Relaxed structures from a DFT study of HCl adsorbed on bare AlN(10-10)

They can include metastable forms and reference structures, such as a clean host or a free molecule. Learned potentials proposed many of the starting structures, and made any amorphous part.

A slab (Al48ClHN48), relaxed in r2SCAN+rVV10 with the first 48 atoms held:
98
Lattice="10.556 0 0 -4.6852 8.7729 0 0 0 26" pbc="T T F"
N 8.3 0.931 5.001
N 0.482 2.393 5
N 3.22 3.856 5
N 5.958 5.318 5
N -1.861 6.78 5
N 0.877 8.242 5
Al 1.306 0.851 5.201
Al 4.044 2.313 5.201
Al 6.782 3.775 5.202
Al -1.037 5.237 5.201
Al 1.701 6.699 5.201
Al 4.439 8.161 5.201
Al 6.656 0.716 5.763
N 3.024 0.928 5.84
Al -1.162 2.178 5.763
N 5.762 2.39 5.841
Al 1.576 3.64 5.763
N -2.057 3.853 5.841
Al 4.313 5.102 5.763
N 0.681 5.315 5.84
Al -3.505 6.564 5.763
N 3.419 6.777 5.84
Al -0.767 8.026 5.763
N -4.399 8.239 5.84
N 6.92 0.221 7.64
N -0.898 1.683 7.64
N 1.84 3.146 7.64
N 4.577 4.608 7.64
N -3.241 6.07 7.64
N -0.503 7.532 7.64
Al -0.009 0.019 7.68
Al 2.728 1.482 7.68
Al 5.466 2.944 7.681
Al -2.352 4.406 7.681
Al 0.386 5.868 7.68
Al 3.123 7.33 7.68
Al 5.277 0.003 8.512
N 1.644 0.218 8.535
Al 8.015 1.465 8.512
N 4.381 1.681 8.535
Al 0.197 2.927 8.512
N 7.119 3.143 8.536
Al 2.934 4.389 8.512
N -0.699 4.605 8.535
Al 5.673 5.851 8.512
N 2.038 6.067 8.535
Al -2.146 7.314 8.512
N 4.777 7.529 8.535
Al 1.366 0.738 10.344
N 8.292 0.957 10.326
Al 4.106 2.204 10.345
N 0.473 2.41 10.315
Al 6.846 3.655 10.344
N 3.202 3.877 10.326
Al -0.977 5.125 10.334
N 5.947 5.332 10.326
Al 1.765 6.579 10.344
N -1.871 6.8 10.325
Al 4.494 8.049 10.345
N 0.871 8.258 10.326
Al 6.643 0.753 11.185
N 3.014 0.958 11.208
Al -1.16 2.208 11.201
N 5.752 2.417 11.219
Al 1.549 3.655 11.201
N -2.056 3.88 11.217
Al 4.29 5.134 11.184
N 0.658 5.329 11.218
Al 7.024 6.606 11.17
N 3.401 6.8 11.219
Al -0.786 8.072 11.17
N 6.137 8.264 11.208
N 6.935 0.2 13.027
N -0.882 1.685 13.015
N 1.829 3.133 13.016
Al 8.185 4.35 13.038
N 4.587 4.583 13.027
Al 0.443 5.852 13.038
N -3.223 6.038 13.015
N -0.486 7.499 13.016
Al 10.548 0.002 13.084
Al 2.742 1.471 13.085
Al 5.486 2.909 13.1
Al 3.141 7.295 13.1
Al -2.221 7.454 13.612
Al 5.214 0.122 13.659
Al 7.973 1.576 13.678
Al 2.866 4.486 13.678
Al 5.608 5.971 13.659
N 1.649 0.209 13.804
N 4.389 1.662 13.848
N -0.687 4.582 13.846
N 4.787 7.513 13.847
Al 0.211 2.9 13.937
N 7.136 3.123 13.861
N 2.046 6.042 13.861
H -0.809 4.807 14.835
Cl 0.384 2.568 16.046

A slab (Al48ClHN48), relaxed in r2SCAN+rVV10 with the first 48 atoms held:
98
Lattice="10.556 0 0 -4.6852 8.7729 0 0 0 26" pbc="T T F"
N 8.3 0.931 5.001
N 0.482 2.393 5
N 3.22 3.856 5
N 5.958 5.318 5
N -1.861 6.78 5
N 0.877 8.242 5
Al 1.306 0.851 5.201
Al 4.044 2.313 5.201
Al 6.782 3.775 5.202
Al -1.037 5.237 5.201
Al 1.701 6.699 5.201
Al 4.439 8.161 5.201
Al 6.656 0.716 5.763
N 3.024 0.928 5.84
Al -1.162 2.178 5.763
N 5.762 2.39 5.841
Al 1.576 3.64 5.763
N -2.057 3.853 5.841
Al 4.313 5.102 5.763
N 0.681 5.315 5.84
Al -3.505 6.564 5.763
N 3.419 6.777 5.84
Al -0.767 8.026 5.763
N -4.399 8.239 5.84
N 6.92 0.221 7.64
N -0.898 1.683 7.64
N 1.84 3.146 7.64
N 4.577 4.608 7.64
N -3.241 6.07 7.64
N -0.503 7.532 7.64
Al -0.009 0.019 7.68
Al 2.728 1.482 7.68
Al 5.466 2.944 7.681
Al -2.352 4.406 7.681
Al 0.386 5.868 7.68
Al 3.123 7.33 7.68
Al 5.277 0.003 8.512
N 1.644 0.218 8.535
Al 8.015 1.465 8.512
N 4.381 1.681 8.535
Al 0.197 2.927 8.512
N 7.119 3.143 8.536
Al 2.934 4.389 8.512
N -0.699 4.605 8.535
Al 5.673 5.851 8.512
N 2.038 6.067 8.535
Al -2.146 7.314 8.512
N 4.777 7.529 8.535
Al 1.366 0.738 10.334
N 8.29 0.945 10.326
Al 4.108 2.192 10.344
N 0.472 2.413 10.325
Al 6.837 3.662 10.345
N 3.214 3.872 10.326
Al -0.976 5.124 10.344
N 5.95 5.343 10.326
Al 1.764 6.591 10.345
N -1.87 6.797 10.315
Al 4.504 8.041 10.343
N 0.86 8.263 10.326
Al 6.633 0.747 11.185
N 3.001 0.942 11.218
Al 9.367 2.219 11.17
N 5.744 2.413 11.219
Al 1.556 3.686 11.17
N 8.48 3.877 11.208
Al 4.3 5.139 11.185
N 0.671 5.345 11.208
Al -3.502 6.594 11.201
N 3.41 6.804 11.219
Al -0.793 8.041 11.201
N -4.398 8.266 11.218
N 6.93 0.197 13.027
Al 2.786 1.465 13.038
N -0.88 1.651 13.016
N 1.857 3.112 13.016
N 4.593 4.586 13.027
N -3.224 6.071 13.016
N -0.513 7.519 13.015
Al 5.843 8.736 13.038
Al 5.484 2.908 13.101
Al 8.206 4.388 13.085
Al 0.4 5.857 13.084
Al 3.143 7.295 13.1
Al 0.122 3.067 13.612
Al 5.209 0.099 13.678
Al 7.952 1.584 13.659
Al 2.872 4.508 13.659
Al 5.631 5.962 13.678
N 1.656 0.195 13.846
N 7.13 3.126 13.848
N -0.693 4.594 13.804
N 2.047 6.048 13.848
N 4.389 1.655 13.861
Al -2.13 7.286 13.936
N 4.794 7.508 13.861
H 1.535 0.422 14.835
Cl -1.95 6.955 16.045

A slab (Al48ClHN48), relaxed in r2SCAN+rVV10 with the first 48 atoms held:
98
Lattice="10.556 0 0 -4.6852 8.7729 0 0 0 26" pbc="T T F"
N 8.3 0.931 5.001
N 0.482 2.393 5
N 3.22 3.856 5
N 5.958 5.318 5
N -1.861 6.78 5
N 0.877 8.242 5
Al 1.306 0.851 5.201
Al 4.044 2.313 5.201
Al 6.782 3.775 5.202
Al -1.037 5.237 5.201
Al 1.701 6.699 5.201
Al 4.439 8.161 5.201
Al 6.656 0.716 5.763
N 3.024 0.928 5.84
Al -1.162 2.178 5.763
N 5.762 2.39 5.841
Al 1.576 3.64 5.763
N -2.057 3.853 5.841
Al 4.313 5.102 5.763
N 0.681 5.315 5.84
Al -3.505 6.564 5.763
N 3.419 6.777 5.84
Al -0.767 8.026 5.763
N -4.399 8.239 5.84
N 6.92 0.221 7.64
N -0.898 1.683 7.64
N 1.84 3.146 7.64
N 4.577 4.608 7.64
N -3.241 6.07 7.64
N -0.503 7.532 7.64
Al -0.009 0.019 7.68
Al 2.728 1.482 7.68
Al 5.466 2.944 7.681
Al -2.352 4.406 7.681
Al 0.386 5.868 7.68
Al 3.123 7.33 7.68
Al 5.277 0.003 8.512
N 1.644 0.218 8.535
Al 8.015 1.465 8.512
N 4.381 1.681 8.535
Al 0.197 2.927 8.512
N 7.119 3.143 8.536
Al 2.934 4.389 8.512
N -0.699 4.605 8.535
Al 5.673 5.851 8.512
N 2.038 6.067 8.535
Al -2.146 7.314 8.512
N 4.777 7.529 8.535
Al 1.37 0.73 10.344
N 8.29 0.951 10.325
Al 4.099 2.2 10.345
N 0.476 2.41 10.326
Al 6.842 3.662 10.345
N 3.212 3.882 10.326
Al -0.974 5.129 10.345
N 5.948 5.335 10.315
Al 1.765 6.579 10.344
N -1.878 6.801 10.326
Al 4.499 8.049 10.334
N 0.867 8.256 10.326
Al 6.629 0.757 11.171
N 3.006 0.951 11.219
Al -1.181 2.224 11.171
N 5.742 2.415 11.208
Al 1.562 3.677 11.185
N -2.066 3.883 11.208
Al 4.316 5.132 11.201
N 0.672 5.342 11.219
Al 7.025 6.579 11.201
N 3.42 6.804 11.217
Al -0.791 8.058 11.185
N 6.134 8.253 11.218
Al 0.048 0.004 13.038
N 6.938 0.189 13.016
N -0.881 1.651 13.016
N 1.854 3.124 13.027
N 4.594 4.61 13.016
N 7.305 6.057 13.015
Al 3.105 7.274 13.038
N -0.493 7.508 13.027
Al 2.746 1.446 13.101
Al 5.468 2.927 13.085
Al -2.339 4.395 13.085
Al 0.405 5.834 13.101
Al 7.94 1.606 13.613
Al 5.213 0.122 13.659
Al 0.133 3.047 13.659
Al 2.893 4.5 13.678
Al -2.214 7.41 13.678
N 4.392 1.664 13.848
N 7.125 3.133 13.804
N -0.691 4.587 13.848
N 4.789 7.506 13.846
N 1.651 0.193 13.861
Al 5.687 5.825 13.937
N 2.056 6.047 13.861
H 4.668 7.733 14.835
Cl 5.867 5.498 16.047

A slab (Al48ClHN48), relaxed in r2SCAN+rVV10 with the first 48 atoms held:
98
Lattice="10.556 0 0 -4.6852 8.7729 0 0 0 26" pbc="T T F"
N 8.3 0.93 5
N 0.48 2.39 5
N 3.22 3.86 5
N 5.96 5.32 5
N -1.86 6.78 5
N 0.88 8.24 5
Al 1.31 0.85 5.2
Al 4.04 2.31 5.2
Al 6.78 3.78 5.2
Al -1.04 5.24 5.2
Al 1.7 6.7 5.2
Al 4.44 8.16 5.2
Al 6.66 0.72 5.76
N 3.02 0.93 5.84
Al -1.16 2.18 5.76
N 5.76 2.39 5.84
Al 1.58 3.64 5.76
N 8.496 3.85 5.84
Al 4.31 5.1 5.76
N 0.68 5.32 5.84
Al -3.5 6.56 5.76
N 3.42 6.78 5.84
Al -0.77 8.03 5.76
N -4.4 8.24 5.84
N 6.92 0.22 7.64
N 9.656 1.68 7.64
N 1.84 3.15 7.64
N 4.58 4.61 7.64
N -3.24 6.07 7.64
N -0.5 7.53 7.64
Al -0.01 0.02 7.68
Al 2.73 1.48 7.68
Al 5.47 2.94 7.68
Al -2.35 4.41 7.68
Al 0.39 5.87 7.68
Al 3.12 7.33 7.68
Al 5.28 0 8.51
N 1.64 0.22 8.54
Al 8.02 1.46 8.51
N 4.38 1.68 8.54
Al 0.2 2.93 8.51
N 7.12 3.14 8.54
Al 2.93 4.39 8.51
N -0.7 4.61 8.54
Al 5.67 5.85 8.51
N 2.04 6.07 8.54
Al -2.15 7.31 8.51
N 4.78 7.53 8.54
Al 1.369 0.731 10.347
N 8.28 0.945 10.321
Al 4.112 2.198 10.346
N 0.472 2.414 10.321
Al 6.844 3.665 10.348
N 3.217 3.881 10.32
Al -0.982 5.134 10.34
N 5.96 5.343 10.328
N -1.872 6.799 10.317
Al 4.497 8.039 10.346
N 0.854 8.254 10.329
Al 1.757 6.587 10.351
Al 6.625 0.743 11.182
N 3.014 0.958 11.202
Al 9.37 2.204 11.161
N 5.755 2.419 11.221
Al 1.566 3.674 11.163
N -2.054 3.882 11.233
Al 4.308 5.142 11.181
N 0.654 5.329 11.235
Al -3.507 6.612 11.211
N 3.399 6.797 11.221
Al -0.807 8.055 11.21
N 6.137 8.262 11.202
N 6.916 0.187 13.024
N 9.645 1.647 12.988
N 1.876 3.135 12.989
N 4.607 4.591 13.024
N -3.205 6.074 13.033
N -0.529 7.505 13.033
Al 2.758 1.437 13.066
Al 5.485 2.908 13.101
Al 8.171 4.382 13.062
Al 0.422 5.882 13.065
Al 3.142 7.294 13.101
Al 5.881 8.742 13.065
Al 0.214 2.894 13.647
Al 5.193 0.101 13.678
Al 7.939 1.567 13.651
Al 2.891 4.509 13.652
Al 5.637 5.975 13.678
N 1.616 0.268 13.82
N 4.392 1.662 13.847
N 4.786 7.509 13.847
N 7.139 3.122 13.863
N -0.647 4.505 13.884
N 2.044 6.039 13.865
Al -2.218 7.447 13.95
H -0.825 4.829 14.84
Cl -1.836 6.733 15.972
